Relaxed structures: Pbam Bi2Al4O9(001) on F-43m ZnS(110)

2 cells of Bi2Al4O9(001) on 6 of ZnS(110), with [100] along [1-10]; the film is strained by −0.6% and −1.3% in the plane and +0.6% along its normal. The learned potential PET-MAD placed the film on the substrate, for up to three pairs of terminations. DFT then relaxed up to 6 Å on each side of the interface, with the rest of the substrate held and the rest of the film rigid, and the same atoms of each slab alone.

The interface (64 Al, 32 Bi, 144 O, 60 S and 60 Zn atoms), relaxed in r2SCAN+rVV10:
360
Lattice="7.595 0 0 0 16.1114 0 0 0 56" pbc="T T F"
S 3.796 4.121 6.897
S 7.593 4.121 6.897
S 3.796 9.491 6.897
S 7.593 9.491 6.897
S 3.796 14.861 6.897
S 7.593 14.861 6.897
Zn 1.896 3.067 7.462
Zn 5.693 3.067 7.462
Zn 1.896 8.438 7.462
Zn 5.693 8.438 7.462
Zn 1.896 13.809 7.462
Zn 5.693 13.809 7.462
Zn 0.002 5.366 8.837
Zn 3.799 5.366 8.837
Zn 0.002 10.737 8.837
Zn 3.799 10.737 8.837
Zn 0.002 16.107 8.837
Zn 3.799 16.107 8.837
S 1.9 1.343 8.938
S 5.697 1.343 8.938
S 1.9 6.714 8.938
S 5.697 6.714 8.938
S 1.9 12.084 8.938
S 5.697 12.084 8.938
Zn 1.9 2.696 10.845
Zn 5.697 2.696 10.845
S 0.001 4.047 10.795
S 3.799 4.047 10.795
Zn 1.9 8.066 10.845
Zn 5.697 8.066 10.845
S 0.001 9.418 10.795
S 3.799 9.418 10.795
Zn 1.9 13.437 10.845
Zn 5.697 13.437 10.845
S 0.001 14.788 10.795
S 3.799 14.788 10.795
Zn 0 0 12.715
Zn 3.798 0 12.715
S 1.899 1.343 12.715
S 5.696 1.343 12.715
Zn 0 5.37 12.715
Zn 3.798 5.37 12.715
S 1.899 6.713 12.715
S 5.696 6.713 12.715
Zn 0 10.741 12.715
Zn 3.798 10.741 12.715
S 1.899 12.084 12.715
S 5.696 12.084 12.715
Zn 1.899 2.685 14.614
Zn 5.696 2.685 14.614
S 0 4.028 14.614
S 3.798 4.028 14.614
Zn 1.899 8.056 14.614
Zn 5.696 8.056 14.614
S 0 9.398 14.614
S 3.798 9.398 14.614
Zn 1.899 13.426 14.614
Zn 5.696 13.426 14.614
S 0 14.769 14.614
S 3.798 14.769 14.614
Zn 0 0 16.513
Zn 3.798 0 16.513
S 1.899 1.343 16.513
S 5.696 1.343 16.513
Zn 0 5.37 16.513
Zn 3.798 5.37 16.513
S 1.899 6.713 16.513
S 5.696 6.713 16.513
Zn 0 10.741 16.513
Zn 3.798 10.741 16.513
S 1.899 12.084 16.513
S 5.696 12.084 16.513
Zn 1.899 2.685 18.412
Zn 5.696 2.685 18.412
S 0 4.028 18.412
S 3.798 4.028 18.412
Zn 1.899 8.056 18.412
Zn 5.696 8.056 18.412
S 0 9.398 18.412
S 3.798 9.398 18.412
Zn 1.899 13.426 18.412
Zn 5.696 13.426 18.412
S 0 14.769 18.412
S 3.798 14.769 18.412
Zn 3.811 0.021 20.238
S 1.904 1.321 20.243
Zn 7.575 5.445 20.245
Zn 7.578 0.021 20.3
S 5.69 1.336 20.286
Zn 3.826 5.384 20.334
S 1.918 6.75 20.334
Zn 7.571 10.679 20.335
S 1.89 12.027 20.257
S 5.676 6.783 20.379
Zn 3.819 10.674 20.431
S 5.709 12.077 20.354
Zn 1.975 2.795 22.024
S 7.573 3.931 22.035
Zn 1.78 13.559 21.972
S 3.806 14.71 22.08
S 3.919 3.973 22.201
Zn 5.739 2.545 22.279
Zn 1.994 8.108 22.297
S 7.524 9.275 22.263
Zn 5.768 13.456 22.256
S 7.562 14.938 22.274
Zn 5.504 7.964 22.467
S 3.784 9.543 22.505
Zn 3.927 0.322 23.484
Zn 7.456 5.629 23.494
Zn 7.42 11.056 23.605
S 2.016 1.489 23.887
S 1.968 6.399 23.877
S 1.635 12.372 23.887
Zn 0.189 0.136 24.306
S 5.761 1.342 24.288
Zn 3.814 4.965 24.343
S 5.61 6.537 24.343
S 5.767 12.388 24.322
Zn 3.675 11.594 24.392
O 3.357 3.928 26.035
O 0.984 15.729 26.076
O 3.049 11.627 26.29
Bi 3.202 1.764 26.422
O 1.239 7.883 26.435
Bi 1.112 5.819 26.482
Bi 1.033 13.602 26.585
Bi 3.124 9.47 26.766
O 1.318 1.908 27.581
O 2.933 13.929 27.625
O 4.768 2.634 27.692
O 2.947 5.945 27.659
O 7.074 6.618 27.738
O 4.831 10.637 27.689
O 7.033 14.655 27.694
Al 0.378 0.216 27.759
Al 3.899 4.321 27.793
O 1.296 9.948 27.788
Al 3.866 12.25 27.816
Al 0.361 8.287 27.934
O 3.961 8.406 28.938
O 6.856 1 28.986
O 5.005 5.039 29.039
O 4.987 13.053 29.036
Al 5.194 1.59 29.058
Al 1.26 2.937 29.077
O 2.865 3.656 29.143
Al 6.664 5.606 29.12
Al 2.955 6.976 29.113
O 6.802 9.013 29.119
Al 5.194 9.673 29.096
Al 6.62 13.681 29.097
Al 3 15.013 29.075
O 1.377 15.693 29.133
O 4.114 0.227 29.169
Al 1.264 11.03 29.188
O 2.895 11.645 29.227
O 0.169 12.367 29.203
O 0.138 4.246 29.281
O 1.346 7.626 29.305
Al 0.236 0.256 30.463
O 1.179 1.901 30.532
O 5.021 2.656 30.495
Al 4.018 4.282 30.48
O 5.021 10.699 30.54
Al 4.021 12.344 30.512
O 6.803 14.758 30.507
O 3.128 5.982 30.575
O 6.78 6.683 30.551
Al 0.201 8.307 30.571
O 1.12 9.996 30.625
O 3.086 14.007 30.555
O 6.717 0.818 31.944
Bi 1.486 5.611 31.945
Bi 2.761 1.581 31.953
Bi 6.578 2.974 31.966
O 2.926 3.733 31.965
O 5.12 4.838 31.969
Bi 5.24 6.986 32.026
O 1.309 7.757 32.019
O 6.697 8.875 32.002
Bi 2.757 9.646 31.98
Bi 6.583 11.035 32.005
O 2.93 11.787 31.996
O 5.127 12.906 31.963
Bi 1.482 13.676 31.956
Bi 5.256 15.073 31.98
O 1.311 15.814 31.97
O 1.19 1.909 33.401
O 4.987 2.627 33.407
O 3.049 5.938 33.404
O 6.843 6.656 33.404
O 1.19 9.964 33.401
O 4.987 10.683 33.407
O 3.049 13.993 33.404
O 6.843 14.712 33.404
Al 0.219 0.255 33.463
Al 4.018 4.282 33.465
Al 0.219 8.31 33.463
Al 4.018 12.337 33.465
O 4.02 0.253 34.836
O 6.782 0.973 34.833
Al 5.144 1.572 34.834
Al 1.344 2.963 34.831
O 2.982 3.563 34.833
O 0.214 4.277 34.829
O 5.048 5.004 34.834
Al 6.688 5.599 34.831
Al 2.892 6.992 34.834
O 1.254 7.591 34.831
O 4.02 8.309 34.836
O 6.782 9.028 34.833
Al 5.144 9.628 34.834
Al 1.344 11.019 34.831
O 2.982 11.619 34.833
O 0.214 12.333 34.829
O 5.048 13.06 34.834
Al 6.688 13.655 34.831
Al 2.892 15.047 34.834
O 1.254 15.647 34.831
Al 0.221 0.254 36.201
Al 4.016 4.281 36.202
Al 0.221 8.309 36.201
Al 4.016 12.337 36.202
O 1.192 1.909 36.26
O 4.984 2.626 36.263
O 3.044 5.936 36.263
O 6.849 6.652 36.26
O 1.192 9.964 36.26
O 4.984 10.681 36.263
O 3.044 13.992 36.263
O 6.849 14.708 36.26
O 6.722 0.816 37.687
Bi 2.781 1.583 37.686
Bi 6.578 2.953 37.688
O 2.924 3.721 37.688
O 5.109 4.844 37.688
Bi 1.456 5.612 37.69
Bi 5.254 6.98 37.685
O 1.314 7.749 37.687
O 6.722 8.871 37.687
Bi 2.781 9.639 37.686
Bi 6.578 11.009 37.688
O 2.924 11.777 37.688
O 5.109 12.9 37.688
Bi 1.456 13.667 37.69
Bi 5.254 15.036 37.685
O 1.314 15.805 37.687
O 1.19 1.909 39.111
O 4.987 2.627 39.117
O 3.049 5.938 39.114
O 6.843 6.656 39.114
O 1.19 9.964 39.111
O 4.987 10.683 39.117
O 3.049 13.993 39.114
O 6.843 14.712 39.114
Al 0.219 0.255 39.173
Al 4.018 4.282 39.175
Al 0.219 8.31 39.173
Al 4.018 12.337 39.175
O 4.02 0.253 40.545
O 6.782 0.973 40.542
Al 5.144 1.572 40.544
Al 1.344 2.963 40.54
O 2.982 3.563 40.542
O 0.214 4.277 40.538
O 5.048 5.004 40.544
Al 6.688 5.599 40.54
Al 2.892 6.992 40.544
O 1.254 7.591 40.541
O 4.02 8.309 40.545
O 6.782 9.028 40.542
Al 5.144 9.628 40.544
Al 1.344 11.019 40.54
O 2.982 11.619 40.542
O 0.214 12.333 40.538
O 5.048 13.06 40.544
Al 6.688 13.655 40.54
Al 2.892 15.047 40.544
O 1.254 15.647 40.541
Al 0.221 0.254 41.91
Al 4.016 4.281 41.911
Al 0.221 8.309 41.91
Al 4.016 12.337 41.911
O 1.192 1.909 41.969
O 4.984 2.626 41.973
O 3.044 5.936 41.972
O 6.849 6.652 41.97
O 1.192 9.964 41.969
O 4.984 10.681 41.973
O 3.044 13.992 41.972
O 6.849 14.708 41.97
O 6.722 0.816 43.396
Bi 2.781 1.583 43.396
Bi 6.578 2.953 43.398
O 2.924 3.721 43.398
O 5.109 4.844 43.398
Bi 1.456 5.612 43.399
Bi 5.254 6.98 43.394
O 1.314 7.749 43.396
O 6.722 8.871 43.396
Bi 2.781 9.639 43.396
Bi 6.578 11.009 43.398
O 2.924 11.777 43.398
O 5.109 12.9 43.398
Bi 1.456 13.667 43.399
Bi 5.254 15.036 43.394
O 1.314 15.805 43.396
O 4.942 2.621 44.777
O 6.889 6.65 44.775
O 4.942 10.677 44.777
O 6.889 14.705 44.775
Al 0.222 0.25 44.858
O 1.239 1.871 44.884
Al 4.014 4.277 44.859
O 2.998 5.899 44.888
Al 0.222 8.306 44.858
O 1.239 9.927 44.884
Al 4.014 12.332 44.859
O 2.998 13.955 44.888
O 3.898 0.313 46.048
O 0.335 4.336 46.044
O 3.898 8.369 46.048
O 0.335 12.392 46.044
O 6.656 0.883 46.129
O 5.176 4.909 46.129
O 6.656 8.938 46.129
O 5.176 12.964 46.129
Al 5.059 1.571 46.199
Al 6.773 5.598 46.196
Al 5.059 9.627 46.199
Al 6.773 13.654 46.196
Al 1.372 2.974 46.295
Al 2.866 7.004 46.298
Al 1.372 11.03 46.295
Al 2.866 15.06 46.298
O 3.036 3.555 46.387
O 1.2 7.582 46.384
O 3.036 11.611 46.387
O 1.2 15.638 46.384
Al 7.577 0.239 47.53
Al 4.254 4.269 47.531
Al 7.577 8.294 47.53
Al 4.254 12.324 47.531
O 0.824 2.037 47.709
O 5.132 2.585 47.68
O 3.416 6.067 47.712
O 6.698 6.614 47.675
O 0.824 10.093 47.709
O 5.132 10.64 47.68
O 3.416 14.123 47.712
O 6.698 14.669 47.675
Bi 6.818 2.71 48.985
Bi 5.019 6.741 48.987
Bi 6.818 10.766 48.985
Bi 5.019 14.796 48.987
O 6.78 0.644 49.103
O 5.056 4.673 49.102
O 6.78 8.699 49.103
O 5.056 12.728 49.102

The strained slab of Pbam Bi2Al4O9(001) alone (64 Al, 32 Bi and 144 O atoms), relaxed in r2SCAN+rVV10:
240
Lattice="7.595 0 0 0 16.1114 0 0 0 35.84" pbc="T T F"
O 2.963 3.898 6.508
O 1.272 7.926 6.507
O 2.963 11.954 6.508
O 1.272 15.982 6.507
Bi 3.013 1.829 6.63
Bi 1.223 5.856 6.629
Bi 3.013 9.884 6.63
Bi 1.224 13.912 6.629
O 1.332 1.957 7.939
O 4.621 2.508 7.891
O 2.903 5.985 7.938
O 7.211 6.533 7.891
O 1.332 10.012 7.939
O 4.621 10.563 7.891
O 2.903 14.04 7.938
O 7.211 14.589 7.892
Al 0.457 0.27 8.08
Al 3.779 4.299 8.081
Al 0.457 8.326 8.08
Al 3.779 12.354 8.081
O 6.831 0.985 9.214
O 5 5.013 9.215
O 6.831 9.04 9.214
O 4.999 13.069 9.215
Al 5.171 1.574 9.313
Al 6.66 5.601 9.314
Al 5.17 9.63 9.313
Al 6.66 13.656 9.314
Al 1.257 2.976 9.414
Al 2.979 7.004 9.413
Al 1.257 11.031 9.414
Al 2.979 15.059 9.413
O 2.859 3.657 9.48
O 1.375 7.683 9.479
O 2.859 11.713 9.48
O 1.376 15.739 9.479
O 4.123 0.22 9.569
O 0.111 4.246 9.571
O 4.123 8.276 9.569
O 0.111 12.302 9.571
Al 0.204 0.26 10.748
O 5.051 2.681 10.716
Al 4.032 4.288 10.749
O 6.779 6.708 10.716
Al 0.204 8.315 10.748
O 5.051 10.736 10.716
Al 4.032 12.344 10.749
O 6.78 14.764 10.716
O 1.136 1.919 10.83
O 3.1 5.947 10.83
O 1.136 9.974 10.83
O 3.1 14.003 10.83
O 6.698 0.82 12.191
Bi 2.765 1.574 12.204
Bi 6.588 2.987 12.212
O 2.937 3.72 12.226
O 5.133 4.847 12.192
Bi 1.473 5.602 12.207
Bi 5.242 7.015 12.211
O 1.3 7.748 12.225
O 6.699 8.875 12.191
Bi 2.765 9.629 12.204
Bi 6.588 11.042 12.212
O 2.936 11.776 12.227
O 5.134 12.903 12.192
Bi 1.473 13.658 12.207
Bi 5.242 15.07 12.211
O 1.3 15.804 12.225
O 1.19 1.907 13.631
O 4.988 2.626 13.637
O 3.049 5.936 13.634
O 6.843 6.655 13.633
O 1.19 9.963 13.631
O 4.988 10.682 13.637
O 3.049 13.992 13.634
O 6.843 14.71 13.633
Al 0.219 0.253 13.693
Al 4.018 4.28 13.694
Al 0.219 8.309 13.693
Al 4.018 12.336 13.694
O 4.02 0.251 15.065
O 6.782 0.971 15.062
Al 5.144 1.57 15.064
Al 1.345 2.962 15.06
O 2.982 3.562 15.062
O 0.215 4.276 15.058
O 5.048 5.003 15.064
Al 6.688 5.597 15.06
Al 2.893 6.99 15.064
O 1.255 7.59 15.06
O 4.02 8.307 15.065
O 6.782 9.027 15.062
Al 5.144 9.626 15.064
Al 1.345 11.017 15.06
O 2.982 11.618 15.062
O 0.215 12.332 15.058
O 5.048 13.059 15.064
Al 6.688 13.653 15.06
Al 2.893 15.046 15.064
O 1.255 15.646 15.06
Al 0.221 0.252 16.43
Al 4.016 4.279 16.431
Al 0.221 8.308 16.43
Al 4.016 12.335 16.431
O 1.193 1.907 16.489
O 4.984 2.624 16.493
O 3.045 5.935 16.492
O 6.849 6.651 16.49
O 1.193 9.963 16.489
O 4.984 10.68 16.493
O 3.045 13.99 16.492
O 6.849 14.706 16.49
O 6.722 0.814 17.916
Bi 2.781 1.581 17.916
Bi 6.579 2.951 17.918
O 2.924 3.72 17.918
O 5.109 4.842 17.918
Bi 1.456 5.61 17.919
Bi 5.254 6.978 17.914
O 1.314 7.748 17.916
O 6.722 8.87 17.916
Bi 2.781 9.637 17.916
Bi 6.579 11.007 17.918
O 2.924 11.775 17.918
O 5.109 12.898 17.918
Bi 1.456 13.666 17.919
Bi 5.254 15.034 17.914
O 1.314 15.803 17.916
O 1.19 1.907 19.34
O 4.988 2.626 19.346
O 3.049 5.936 19.343
O 6.843 6.655 19.343
O 1.19 9.963 19.34
O 4.988 10.682 19.346
O 3.049 13.992 19.343
O 6.843 14.71 19.343
Al 0.219 0.253 19.402
Al 4.018 4.28 19.404
Al 0.219 8.309 19.402
Al 4.018 12.336 19.404
O 4.02 0.251 20.774
O 6.782 0.971 20.772
Al 5.144 1.57 20.773
Al 1.345 2.962 20.77
O 2.982 3.562 20.772
O 0.215 4.276 20.768
O 5.048 5.003 20.773
Al 6.688 5.597 20.77
Al 2.893 6.99 20.773
O 1.255 7.59 20.77
O 4.02 8.307 20.774
O 6.782 9.027 20.772
Al 5.144 9.626 20.773
Al 1.345 11.017 20.77
O 2.982 11.618 20.772
O 0.215 12.332 20.768
O 5.048 13.059 20.773
Al 6.688 13.653 20.77
Al 2.893 15.046 20.773
O 1.255 15.646 20.77
Al 0.221 0.252 22.14
Al 4.016 4.279 22.141
Al 0.221 8.308 22.14
Al 4.016 12.335 22.141
O 1.193 1.907 22.199
O 4.984 2.624 22.202
O 3.045 5.935 22.202
O 6.849 6.651 22.199
O 1.193 9.963 22.199
O 4.984 10.68 22.202
O 3.045 13.99 22.202
O 6.849 14.706 22.199
O 6.722 0.814 23.625
Bi 2.781 1.581 23.625
Bi 6.579 2.951 23.627
O 2.924 3.72 23.627
O 5.109 4.842 23.627
Bi 1.456 5.61 23.629
Bi 5.254 6.978 23.624
O 1.314 7.748 23.626
O 6.722 8.87 23.625
Bi 2.781 9.637 23.625
Bi 6.579 11.007 23.627
O 2.924 11.775 23.627
O 5.109 12.898 23.627
Bi 1.456 13.666 23.629
Bi 5.254 15.034 23.624
O 1.314 15.803 23.626
O 4.942 2.62 25.006
O 6.889 6.648 25.004
O 4.942 10.675 25.006
O 6.889 14.704 25.004
Al 0.222 0.248 25.087
O 1.239 1.869 25.113
Al 4.015 4.275 25.089
O 2.998 5.897 25.117
Al 0.222 8.304 25.087
O 1.239 9.925 25.113
Al 4.015 12.331 25.089
O 2.998 13.953 25.117
O 3.898 0.312 26.277
O 0.335 4.334 26.274
O 3.898 8.368 26.277
O 0.335 12.39 26.274
O 6.657 0.881 26.359
Al 5.059 1.57 26.428
O 5.176 4.907 26.359
Al 6.773 5.596 26.426
O 6.657 8.937 26.359
Al 5.059 9.626 26.428
O 5.176 12.963 26.359
Al 6.773 13.652 26.426
Al 1.373 2.973 26.525
Al 2.866 7.003 26.528
Al 1.373 11.029 26.525
Al 2.866 15.059 26.528
O 3.037 3.554 26.617
O 1.2 7.581 26.614
O 3.037 11.609 26.617
O 1.2 15.636 26.614
Al 7.577 0.237 27.759
Al 4.255 4.267 27.76
Al 7.577 8.293 27.759
Al 4.255 12.323 27.76
O 0.824 2.035 27.939
O 5.132 2.583 27.909
O 3.417 6.066 27.941
O 6.699 6.612 27.904
O 0.824 10.091 27.939
O 5.132 10.639 27.909
O 3.417 14.122 27.941
O 6.699 14.668 27.904
Bi 6.818 2.709 29.215
Bi 5.019 6.739 29.216
Bi 6.818 10.764 29.215
Bi 5.019 14.795 29.216
O 6.78 0.642 29.333
O 5.056 4.671 29.332
O 6.78 8.698 29.333
O 5.056 12.727 29.332
